Relaxed structures from a DFT study of As on Cu's site at the top of the slip by 1/2[1-10] on (110) in Cu (Fm-3m)

They can include metastable forms and reference structures, such as a clean host or a free molecule. Learned potentials proposed many of the starting structures, and made any amorphous part.

A guest at one site (AsCu135), relaxed in r2SCAN with the slip held:
136
Lattice="5.0568 -7.1514 0 5.0568 7.1514 0 0 -1.7878 21.5596" pbc="T T T"
Cu 3.795 -5.362 0.708
Cu 6.319 -5.362 0.708
Cu 1.264 -1.79 0.708
Cu 3.791 -1.785 0.711
Cu 6.322 -1.785 0.711
Cu 8.85 -1.79 0.708
Cu 3.79 1.785 0.712
Cu 6.323 1.785 0.712
Cu 5.057 -7.151 1.966
Cu 2.529 -3.576 1.969
Cu 5.057 -3.573 1.969
Cu 7.584 -3.576 1.969
Cu 2.525 0 1.971
Cu 5.057 0 1.976
Cu 7.589 0 1.971
Cu 5.057 3.572 1.971
Cu 3.793 -5.362 3.229
Cu 6.32 -5.362 3.229
Cu 1.263 -1.79 3.229
Cu 3.791 -1.786 3.235
Cu 6.323 -1.786 3.235
Cu 8.85 -1.79 3.229
Cu 3.79 1.786 3.237
Cu 6.324 1.786 3.237
Cu 5.057 -7.152 4.478
Cu 2.529 -3.576 4.49
Cu 5.057 -3.572 4.488
Cu 7.584 -3.576 4.49
Cu 2.528 0 4.493
Cu 5.057 0.001 4.501
Cu 7.585 0 4.493
Cu 5.057 3.572 4.49
Cu 3.786 -5.358 5.75
Cu 6.328 -5.358 5.75
Cu 1.271 -1.796 5.749
Cu 8.843 -1.796 5.749
Cu 3.797 -1.792 5.765
Cu 6.316 -1.792 5.765
Cu 3.797 1.794 5.766
Cu 6.317 1.794 5.766
Cu 5.057 -7.154 6.937
Cu 2.528 -3.574 7.014
Cu 5.057 -3.591 7.011
Cu 7.586 -3.574 7.014
Cu 2.549 0 6.998
Cu 5.057 0.003 7.017
Cu 7.565 0 6.998
Cu 5.057 3.589 7.014
Cu 3.764 -5.354 8.298
Cu 6.35 -5.354 8.298
Cu 1.292 -1.799 8.299
Cu 3.806 -1.806 8.32
Cu 6.307 -1.806 8.32
Cu 8.821 -1.799 8.299
Cu 3.806 1.808 8.323
Cu 6.308 1.808 8.323
As 5.057 -7.149 9.391
Cu 2.531 -3.575 9.494
Cu 5.057 -3.595 9.502
Cu 7.583 -3.575 9.494
Cu 2.589 -0.001 9.484
Cu 5.057 0 9.483
Cu 7.524 -0.001 9.484
Cu 5.057 3.593 9.507
Cu 5.057 -5.422 10.995
Cu 2.552 -1.789 10.998
Cu 5.057 -1.791 10.976
Cu 7.562 -1.789 10.998
Cu 2.554 1.789 10.998
Cu 5.057 1.788 10.981
Cu 7.56 1.789 10.998
Cu 5.057 5.426 10.993
Cu 3.802 -3.601 12.127
Cu 6.311 -3.601 12.127
Cu 3.801 -0.003 12.149
Cu 6.312 -0.003 12.149
Cu 3.803 3.601 12.13
Cu 6.31 3.601 12.13
Cu 1.296 0.002 12.221
Cu 8.818 0.002 12.221
Cu 5.057 -1.8 13.445
Cu 5.057 1.797 13.447
Cu 5.057 -5.363 13.465
Cu 2.536 -1.802 13.458
Cu 7.578 -1.802 13.458
Cu 2.536 1.801 13.456
Cu 7.577 1.801 13.456
Cu 5.057 5.367 13.465
Cu 3.793 -3.575 14.699
Cu 6.321 -3.575 14.699
Cu 1.268 0 14.72
Cu 3.794 -0.001 14.694
Cu 6.32 -0.001 14.694
Cu 8.845 0 14.72
Cu 3.794 3.575 14.7
Cu 6.32 3.575 14.7
Cu 5.057 -5.361 15.968
Cu 2.528 -1.789 15.967
Cu 5.057 -1.787 15.961
Cu 7.586 -1.789 15.967
Cu 2.529 1.789 15.967
Cu 5.057 1.785 15.963
Cu 7.584 1.789 15.967
Cu 5.057 5.361 15.969
Cu 3.792 -3.574 17.224
Cu 6.322 -3.574 17.224
Cu 1.262 0.001 17.23
Cu 3.791 -0.001 17.222
Cu 6.322 -0.001 17.222
Cu 8.851 0.001 17.23
Cu 3.793 3.574 17.225
Cu 6.321 3.574 17.225
Cu 5.057 -5.36 18.486
Cu 2.525 -1.788 18.486
Cu 5.057 -1.786 18.483
Cu 7.588 -1.788 18.486
Cu 2.528 1.787 18.486
Cu 5.057 1.785 18.484
Cu 7.586 1.787 18.486
Cu 5.057 5.362 18.487
Cu 3.791 -3.573 19.747
Cu 6.322 -3.573 19.747
Cu 1.263 0.001 19.749
Cu 3.791 -0.002 19.747
Cu 6.323 -0.002 19.747
Cu 8.851 0.001 19.749
Cu 3.794 3.574 19.748
Cu 6.32 3.574 19.748
Cu 5.057 -5.36 21.006
Cu 2.525 -1.787 21.009
Cu 5.057 -1.787 21.008
Cu 7.588 -1.787 21.009
Cu 2.527 1.787 21.007
Cu 5.057 1.783 21.008
Cu 7.586 1.787 21.007
Cu 5.057 5.363 21.009

A guest at one site (AsCu135), relaxed in r2SCAN with the slip held:
136
Lattice="5.0568 -7.1514 0 5.0568 7.1514 0 0 -1.7878 21.5596" pbc="T T T"
Cu 3.795 -5.363 0.705
Cu 6.321 -5.363 0.708
Cu 1.264 -1.791 0.706
Cu 3.794 -1.788 0.706
Cu 6.321 -1.785 0.704
Cu 8.848 -1.788 0.706
Cu 3.79 1.788 0.705
Cu 6.321 1.788 0.71
Cu 5.058 -7.152 1.968
Cu 2.531 -3.578 1.97
Cu 5.058 -3.574 1.968
Cu 7.584 -3.574 1.968
Cu 2.527 -0.001 1.968
Cu 5.055 0.001 1.97
Cu 7.587 0.001 1.97
Cu 5.054 3.574 1.97
Cu 3.794 -5.363 3.227
Cu 6.321 -5.364 3.229
Cu 1.264 -1.79 3.228
Cu 3.793 -1.788 3.231
Cu 6.321 -1.786 3.226
Cu 8.849 -1.788 3.231
Cu 3.791 1.788 3.227
Cu 6.321 1.789 3.236
Cu 5.056 -7.155 4.487
Cu 2.526 -3.573 4.494
Cu 5.055 -3.574 4.489
Cu 7.587 -3.574 4.489
Cu 2.529 -0.003 4.487
Cu 5.06 -0.001 4.494
Cu 7.582 -0.001 4.494
Cu 5.059 3.578 4.494
Cu 3.777 -5.363 5.745
Cu 6.321 -5.365 5.733
Cu 3.808 1.788 5.745
Cu 1.264 -1.789 5.761
Cu 3.792 -1.787 5.757
Cu 6.321 -1.789 5.759
Cu 8.85 -1.787 5.757
Cu 6.321 1.79 5.769
Cu 5.037 -7.18 6.993
Cu 2.524 -3.564 7.016
Cu 5.037 -3.549 6.996
Cu 7.605 -3.549 6.996
Cu 2.548 -0.029 6.993
Cu 5.061 -0.01 7.013
Cu 7.581 -0.01 7.013
Cu 5.061 3.587 7.016
Cu 3.743 -5.363 8.316
As 6.321 -5.362 8.297
Cu 1.264 -1.783 8.344
Cu 3.793 -1.789 8.335
Cu 6.321 -1.794 8.341
Cu 8.849 -1.789 8.335
Cu 3.842 1.788 8.316
Cu 6.321 1.789 8.327
Cu 5.036 -7.134 9.506
Cu 2.522 -3.571 9.492
Cu 5.036 -3.592 9.511
Cu 7.606 -3.592 9.511
Cu 2.549 0.018 9.506
Cu 5.065 -0.006 9.487
Cu 7.577 -0.006 9.487
Cu 5.063 3.58 9.492
Cu 2.524 -1.778 10.98
Cu 5.062 -1.794 10.979
Cu 7.58 -1.794 10.979
Cu 5.053 1.785 10.977
Cu 7.589 1.785 10.977
Cu 5.061 5.373 10.98
Cu 5.04 -5.364 11.056
Cu 2.545 1.787 11.056
Cu 3.787 -3.565 12.141
Cu 6.321 -3.57 12.149
Cu 3.798 -0.011 12.148
Cu 6.321 -0.001 12.135
Cu 8.843 -0.011 12.148
Cu 3.798 3.586 12.141
Cu 6.321 3.575 12.132
Cu 1.264 -0.003 12.151
Cu 5.055 1.788 13.446
Cu 7.587 1.788 13.446
Cu 5.058 -5.362 13.477
Cu 2.527 -1.792 13.452
Cu 5.057 -1.785 13.452
Cu 7.585 -1.785 13.452
Cu 2.527 1.789 13.477
Cu 5.058 5.359 13.452
Cu 3.793 -3.574 14.696
Cu 6.321 -3.57 14.7
Cu 1.264 -0.006 14.7
Cu 3.791 -0.001 14.697
Cu 6.321 0.003 14.691
Cu 8.851 -0.001 14.697
Cu 3.793 3.577 14.696
Cu 6.321 3.572 14.693
Cu 5.059 -5.363 15.969
Cu 2.528 -1.79 15.965
Cu 5.056 -1.785 15.963
Cu 7.586 -1.785 15.963
Cu 2.526 1.788 15.969
Cu 5.055 1.787 15.96
Cu 7.587 1.787 15.96
Cu 5.057 5.361 15.965
Cu 3.794 -3.576 17.22
Cu 6.321 -3.572 17.221
Cu 1.264 -0.002 17.222
Cu 3.79 0 17.22
Cu 6.321 0.002 17.218
Cu 8.852 0 17.22
Cu 3.792 3.575 17.22
Cu 6.321 3.572 17.22
Cu 5.058 -5.363 18.484
Cu 2.527 -1.79 18.484
Cu 5.055 -1.785 18.483
Cu 7.587 -1.785 18.483
Cu 2.527 1.788 18.484
Cu 5.054 1.786 18.483
Cu 7.587 1.786 18.483
Cu 5.058 5.362 18.484
Cu 3.793 -3.576 19.743
Cu 6.321 -3.573 19.742
Cu 1.264 -0.001 19.747
Cu 3.789 0.001 19.744
Cu 6.321 0.002 19.743
Cu 8.853 0.001 19.744
Cu 3.792 3.575 19.743
Cu 6.321 3.572 19.744
Cu 5.059 -5.362 21.007
Cu 2.527 -1.789 21.007
Cu 5.056 -1.785 21.005
Cu 7.586 -1.785 21.005
Cu 2.526 1.789 21.007
Cu 5.055 1.786 21.006
Cu 7.587 1.786 21.006
Cu 5.058 5.362 21.007

A guest at one site (AsCu135), relaxed in r2SCAN with the slip held:
136
Lattice="5.0568 -7.1514 0 5.0568 7.1514 0 0 -1.7878 21.5596" pbc="T T T"
Cu 3.793 -5.362 0.703
Cu 6.32 -5.362 0.703
Cu 1.263 -1.789 0.704
Cu 3.791 -1.787 0.705
Cu 6.323 -1.787 0.705
Cu 8.85 -1.789 0.704
Cu 3.79 1.786 0.706
Cu 6.324 1.786 0.706
Cu 5.057 -7.151 1.965
Cu 2.529 -3.576 1.967
Cu 5.057 -3.575 1.963
Cu 7.585 -3.576 1.967
Cu 2.527 0 1.964
Cu 5.057 0 1.97
Cu 7.586 0 1.964
Cu 5.057 3.575 1.964
Cu 3.791 -5.361 3.23
Cu 6.323 -5.361 3.23
Cu 1.265 -1.791 3.23
Cu 3.795 -1.791 3.231
Cu 6.318 -1.791 3.231
Cu 8.849 -1.791 3.23
Cu 3.795 1.792 3.232
Cu 6.318 1.792 3.232
Cu 5.057 -7.153 4.463
Cu 2.528 -3.575 4.494
Cu 5.057 -3.58 4.495
Cu 7.585 -3.575 4.494
Cu 2.543 0.001 4.48
Cu 5.057 0.002 4.496
Cu 7.571 0.001 4.48
Cu 5.057 3.578 4.497
Cu 3.776 -5.345 5.759
Cu 6.338 -5.345 5.759
Cu 1.28 -1.807 5.756
Cu 3.794 -1.792 5.763
Cu 6.319 -1.792 5.763
Cu 8.833 -1.807 5.756
Cu 3.795 1.793 5.766
Cu 6.318 1.793 5.766
As 5.057 -7.151 7.042
Cu 2.528 -3.576 7.025
Cu 5.057 -3.566 7.021
Cu 7.585 -3.576 7.025
Cu 2.562 0 7.023
Cu 5.057 0 7.01
Cu 7.551 0 7.023
Cu 5.057 3.566 7.023
Cu 3.795 -1.793 8.325
Cu 6.319 -1.793 8.325
Cu 3.793 1.791 8.329
Cu 6.32 1.791 8.329
Cu 3.775 -5.346 8.379
Cu 6.338 -5.346 8.379
Cu 1.281 -1.804 8.376
Cu 8.833 -1.804 8.376
Cu 5.057 -7.149 9.545
Cu 2.529 -3.575 9.5
Cu 5.057 -3.559 9.494
Cu 7.584 -3.575 9.5
Cu 2.563 -0.002 9.515
Cu 5.057 -0.002 9.472
Cu 7.55 -0.002 9.515
Cu 5.057 3.561 9.495
Cu 5.057 -5.339 10.989
Cu 2.519 -1.793 10.99
Cu 5.057 -1.773 10.983
Cu 7.595 -1.793 10.99
Cu 2.517 1.792 10.987
Cu 5.057 1.772 10.983
Cu 7.596 1.792 10.987
Cu 5.057 5.343 10.988
Cu 3.792 -3.563 12.145
Cu 6.321 -3.563 12.145
Cu 1.258 0 12.127
Cu 3.786 0 12.145
Cu 6.327 0 12.145
Cu 8.855 0 12.127
Cu 3.793 3.564 12.144
Cu 6.32 3.564 12.144
Cu 5.057 -5.361 13.444
Cu 2.522 -1.786 13.449
Cu 5.057 -1.782 13.449
Cu 7.591 -1.786 13.449
Cu 2.524 1.786 13.447
Cu 7.59 1.786 13.447
Cu 5.057 5.359 13.445
Cu 5.057 1.782 13.451
Cu 3.791 -3.573 14.692
Cu 6.322 -3.573 14.692
Cu 1.261 0 14.686
Cu 3.79 0 14.695
Cu 6.324 0 14.695
Cu 8.853 0 14.686
Cu 3.793 3.573 14.693
Cu 6.321 3.573 14.693
Cu 5.057 -5.361 15.955
Cu 2.525 -1.787 15.957
Cu 5.057 -1.786 15.958
Cu 7.588 -1.787 15.957
Cu 2.527 1.787 15.958
Cu 5.057 1.785 15.961
Cu 7.587 1.787 15.958
Cu 5.057 5.363 15.957
Cu 3.791 -3.573 17.216
Cu 6.323 -3.573 17.216
Cu 1.263 0 17.213
Cu 3.79 -0.001 17.219
Cu 6.323 -0.001 17.219
Cu 8.851 0 17.213
Cu 3.793 3.575 17.218
Cu 6.32 3.575 17.218
Cu 5.057 -5.362 18.475
Cu 2.525 -1.787 18.478
Cu 5.057 -1.787 18.479
Cu 7.588 -1.787 18.478
Cu 2.527 1.787 18.478
Cu 5.057 1.785 18.48
Cu 7.586 1.787 18.478
Cu 5.057 5.363 18.481
Cu 3.792 -3.574 19.74
Cu 6.322 -3.574 19.74
Cu 1.263 0.001 19.74
Cu 3.791 -0.002 19.742
Cu 6.323 -0.002 19.742
Cu 8.851 0.001 19.74
Cu 3.793 3.575 19.742
Cu 6.32 3.575 19.742
Cu 5.057 -5.361 21
Cu 2.526 -1.788 21
Cu 5.057 -1.788 21.004
Cu 7.587 -1.788 21
Cu 2.527 1.788 21.001
Cu 5.057 1.785 21.002
Cu 7.586 1.788 21.001
Cu 5.057 5.364 21.006

A guest at one site (AsCu135), relaxed in r2SCAN with the slip held:
136
Lattice="5.0568 -7.1514 0 5.0568 7.1514 0 0 -1.7878 21.5596" pbc="T T T"
Cu 3.757 -5.364 0.714
As 6.321 -5.363 0.712
Cu 1.264 -1.805 0.715
Cu 3.793 -1.788 0.715
Cu 6.321 -1.77 0.714
Cu 8.849 -1.788 0.715
Cu 3.828 1.788 0.714
Cu 6.321 1.788 0.715
Cu 5.04 -7.173 2.001
Cu 2.526 -3.575 1.988
Cu 5.04 -3.553 2.004
Cu 7.602 -3.553 2.004
Cu 2.545 -0.021 2.001
Cu 5.059 -0.002 1.986
Cu 7.583 -0.002 1.986
Cu 5.059 3.576 1.988
Cu 3.779 -5.364 3.272
Cu 6.321 -5.362 3.289
Cu 1.264 -1.787 3.258
Cu 3.793 -1.788 3.259
Cu 6.321 -1.787 3.256
Cu 8.849 -1.788 3.259
Cu 3.806 1.788 3.272
Cu 6.321 1.786 3.253
Cu 5.055 -7.154 4.52
Cu 2.526 -3.574 4.518
Cu 5.057 -3.573 4.521
Cu 7.585 -3.573 4.521
Cu 2.53 -0.002 4.52
Cu 5.059 -0.003 4.518
Cu 7.583 -0.003 4.518
Cu 5.059 3.577 4.518
Cu 3.793 -5.364 5.79
Cu 6.321 -5.364 5.79
Cu 1.264 -1.789 5.791
Cu 3.792 -1.788 5.787
Cu 6.321 -1.786 5.791
Cu 8.85 -1.788 5.787
Cu 3.792 1.788 5.79
Cu 6.321 1.787 5.785
Cu 5.058 -7.152 7.031
Cu 2.53 -3.576 7.03
Cu 5.058 -3.575 7.031
Cu 7.584 -3.575 7.031
Cu 2.528 -0.001 7.031
Cu 5.054 0.001 7.03
Cu 7.588 0.001 7.03
Cu 5.055 3.575 7.03
Cu 3.795 -5.363 8.34
Cu 6.321 -5.364 8.337
Cu 1.264 -1.789 8.34
Cu 3.792 -1.788 8.341
Cu 6.321 -1.787 8.34
Cu 8.85 -1.788 8.341
Cu 3.791 1.788 8.34
Cu 6.321 1.788 8.337
Cu 5.058 -7.152 9.491
Cu 2.529 -3.576 9.491
Cu 5.058 -3.576 9.49
Cu 7.584 -3.576 9.49
Cu 2.527 0 9.491
Cu 5.055 0.001 9.49
Cu 7.587 0.001 9.49
Cu 5.056 3.575 9.491
Cu 5.057 -5.364 10.975
Cu 2.528 -1.788 10.977
Cu 5.055 -1.787 10.975
Cu 7.587 -1.787 10.975
Cu 2.528 1.787 10.975
Cu 5.055 1.787 10.976
Cu 7.587 1.787 10.976
Cu 5.057 5.363 10.977
Cu 3.793 -3.576 12.127
Cu 6.321 -3.575 12.124
Cu 1.264 0 12.129
Cu 3.791 0.001 12.128
Cu 6.321 0.001 12.127
Cu 8.851 0.001 12.128
Cu 3.792 3.575 12.127
Cu 6.321 3.574 12.128
Cu 5.058 -5.363 13.436
Cu 2.528 -1.788 13.437
Cu 5.056 -1.787 13.435
Cu 7.586 -1.787 13.435
Cu 2.527 1.788 13.436
Cu 5.055 1.787 13.436
Cu 7.587 1.787 13.436
Cu 5.058 5.363 13.437
Cu 3.793 -3.576 14.677
Cu 6.321 -3.574 14.676
Cu 1.264 0.001 14.68
Cu 3.79 0 14.677
Cu 6.321 0 14.68
Cu 8.852 0 14.677
Cu 3.792 3.576 14.677
Cu 6.321 3.573 14.678
Cu 5.058 -5.362 15.945
Cu 2.527 -1.789 15.945
Cu 5.055 -1.787 15.945
Cu 7.587 -1.787 15.945
Cu 2.527 1.789 15.945
Cu 5.054 1.786 15.946
Cu 7.588 1.786 15.946
Cu 5.058 5.363 15.945
Cu 3.793 -3.576 17.202
Cu 6.321 -3.574 17.199
Cu 1.264 0 17.2
Cu 3.792 0 17.2
Cu 6.321 0.001 17.205
Cu 8.85 0 17.2
Cu 3.792 3.576 17.202
Cu 6.321 3.573 17.199
Cu 5.056 -5.361 18.465
Cu 2.528 -1.792 18.464
Cu 5.059 -1.789 18.468
Cu 7.583 -1.789 18.468
Cu 2.53 1.791 18.465
Cu 5.059 1.79 18.468
Cu 7.583 1.79 18.468
Cu 5.057 5.36 18.464
Cu 3.792 -3.575 19.731
Cu 6.321 -3.575 19.732
Cu 1.264 -0.002 19.7
Cu 3.806 0 19.717
Cu 6.321 0.002 19.736
Cu 8.836 0 19.717
Cu 3.793 3.576 19.731
Cu 6.321 3.574 19.734
Cu 5.04 -5.341 20.988
Cu 2.545 -1.811 20.986
Cu 5.059 -1.788 21.001
Cu 7.583 -1.788 21.001
Cu 2.545 1.81 20.988
Cu 5.059 1.79 21.003
Cu 7.583 1.79 21.003
Cu 5.04 5.34 20.986

A guest at one site (AsCu135), relaxed in r2SCAN with the slip held:
136
Lattice="5.0568 -7.1514 0 5.0568 7.1514 0 0 -1.7878 21.5596" pbc="T T T"
Cu 3.775 -5.386 0.737
Cu 6.338 -5.386 0.737
Cu 1.262 -1.787 0.723
Cu 3.776 -1.764 0.74
Cu 6.338 -1.764 0.74
Cu 8.851 -1.787 0.723
Cu 3.795 1.786 0.721
Cu 6.318 1.786 0.721
Cu 5.057 -7.151 1.992
Cu 2.515 -3.576 2.007
Cu 5.057 -3.574 2.024
Cu 7.598 -3.576 2.007
Cu 2.529 -0.001 1.994
Cu 5.057 0.002 1.991
Cu 7.585 -0.001 1.994
Cu 5.057 3.574 1.988
Cu 3.791 -5.366 3.26
Cu 6.322 -5.366 3.26
Cu 1.262 -1.786 3.257
Cu 3.792 -1.784 3.261
Cu 6.321 -1.784 3.261
Cu 8.852 -1.786 3.257
Cu 3.795 1.785 3.257
Cu 6.319 1.785 3.257
Cu 5.057 -7.153 4.521
Cu 2.529 -3.576 4.521
Cu 5.057 -3.576 4.519
Cu 7.584 -3.576 4.521
Cu 2.528 0 4.518
Cu 5.057 0.002 4.52
Cu 7.586 0 4.518
Cu 5.057 3.575 4.515
Cu 3.793 -5.365 5.785
Cu 6.32 -5.365 5.785
Cu 1.266 -1.789 5.784
Cu 3.794 -1.787 5.785
Cu 6.32 -1.787 5.785
Cu 8.848 -1.789 5.784
Cu 3.79 1.789 5.783
Cu 6.323 1.789 5.783
Cu 5.057 -7.152 7.029
Cu 2.531 -3.576 7.029
Cu 5.057 -3.577 7.025
Cu 7.583 -3.576 7.029
Cu 2.528 0 7.028
Cu 5.057 0.002 7.027
Cu 7.586 0 7.028
Cu 5.057 3.576 7.027
Cu 3.793 -5.364 8.335
Cu 6.32 -5.364 8.335
Cu 1.265 -1.789 8.335
Cu 3.793 -1.788 8.334
Cu 6.321 -1.788 8.334
Cu 8.849 -1.789 8.335
Cu 3.791 1.789 8.334
Cu 6.322 1.789 8.334
Cu 5.057 -7.152 9.49
Cu 2.53 -3.576 9.488
Cu 5.057 -3.576 9.486
Cu 7.583 -3.576 9.488
Cu 2.528 0 9.488
Cu 5.057 0.001 9.487
Cu 7.586 0 9.488
Cu 5.057 3.576 9.489
Cu 5.057 -5.363 10.974
Cu 2.529 -1.788 10.972
Cu 5.057 -1.788 10.97
Cu 7.585 -1.788 10.972
Cu 2.526 1.788 10.972
Cu 5.057 1.788 10.971
Cu 7.587 1.788 10.972
Cu 5.057 5.363 10.973
Cu 3.793 -3.575 12.125
Cu 6.32 -3.575 12.125
Cu 1.264 0 12.126
Cu 3.792 0.001 12.125
Cu 6.322 0.001 12.125
Cu 8.85 0 12.126
Cu 3.791 3.575 12.126
Cu 6.322 3.575 12.126
Cu 5.057 -5.363 13.435
Cu 2.529 -1.788 13.432
Cu 5.057 -1.787 13.431
Cu 7.584 -1.788 13.432
Cu 2.526 1.788 13.431
Cu 5.057 1.788 13.433
Cu 7.587 1.788 13.431
Cu 5.057 5.362 13.433
Cu 3.793 -3.574 14.675
Cu 6.32 -3.574 14.675
Cu 1.263 -0.001 14.675
Cu 3.791 0.001 14.676
Cu 6.322 0.001 14.676
Cu 8.85 -0.001 14.675
Cu 3.79 3.574 14.677
Cu 6.323 3.574 14.677
Cu 5.057 -5.363 15.941
Cu 2.529 -1.788 15.943
Cu 5.057 -1.786 15.939
Cu 7.585 -1.788 15.943
Cu 2.528 1.788 15.939
Cu 5.057 1.788 15.945
Cu 7.586 1.788 15.939
Cu 5.057 5.361 15.94
Cu 3.791 -3.573 17.2
Cu 6.322 -3.573 17.2
Cu 1.265 -0.003 17.199
Cu 3.795 -0.001 17.203
Cu 6.319 -0.001 17.203
Cu 8.849 -0.003 17.199
Cu 3.795 3.578 17.203
Cu 6.319 3.578 17.203
Cu 5.057 -5.365 18.437
Cu 2.528 -1.787 18.466
Cu 5.057 -1.788 18.468
Cu 7.586 -1.787 18.466
Cu 2.542 1.788 18.453
Cu 5.057 1.789 18.473
Cu 7.572 1.788 18.453
Cu 5.057 5.362 18.469
Cu 3.775 -3.553 19.723
Cu 6.338 -3.553 19.723
Cu 1.281 -0.024 19.72
Cu 3.795 -0.001 19.737
Cu 6.319 -0.001 19.737
Cu 8.832 -0.024 19.72
Cu 3.795 3.578 19.739
Cu 6.318 3.578 19.739
As 5.057 -5.364 21.01
Cu 2.528 -1.788 21.01
Cu 5.057 -1.771 21.009
Cu 7.585 -1.788 21.01
Cu 2.563 1.788 21.01
Cu 5.057 1.788 21.01
Cu 7.55 1.788 21.01
Cu 5.057 5.346 21.01
